Relaxed crystal structures

Cs5CuO2S (P4/mmm), relaxed in r2SCAN+rVV10:
{"group": "P4/mmm", "cell": {"a": 5.768, "c": 9.32}, "sites": [["Cs", "1a", 0, 0, 0], ["Cs", "4i", 0, 0.5, 0.2578], ["Cu", "1b", 0, 0, 0.5], ["O", "2g", 0, 0, 0.3091], ["S", "1c", 0.5, 0.5, 0]]}

CsRbO (F-43m), relaxed in r2SCAN+rVV10:
{"group": "F-43m", "cell": {"a": 11.495}, "sites": [["Cs", "16e", 0.3809, 0.3809, 0.3809], ["Rb", "16e", 0.8607, 0.8607, 0.8607], ["O", "16e", 0.6249, 0.6249, 0.6249]]}

Cs2O (P21/c), relaxed in r2SCAN+rVV10:
{"group": "P2_1/c", "cell": {"a": 4.066, "b": 13.943, "c": 6.936, "beta": 109.57}, "sites": [["Cs", "4e", 0.047, 0.1831, 0.1876], ["Cs", "4e", 0.3765, 0.0605, 0.7109], ["O", "4e", 0.2627, 0.6376, 0.0193]]}

Cs2O (Pnma), relaxed in r2SCAN+rVV10:
{"group": "Pnma", "cell": {"a": 11.824, "b": 4.161, "c": 7.404}, "sites": [["Cs", "4c", 0.1161, 0.25, 0.1149], ["Cs", "4c", 0.13, 0.25, 0.6277], ["O", "4c", 0.32, 0.25, 0.3728]]}

Cs2O (Pnma), relaxed in r2SCAN:
{"group": "Pnma", "cell": {"a": 13.951, "b": 4.199, "c": 6.988}, "sites": [["Cs", "4c", 0.0589, 0.25, 0.2013], ["Cs", "4c", 0.1894, 0.25, 0.7269], ["O", "4c", 0.3672, 0.25, 0.4801]]}
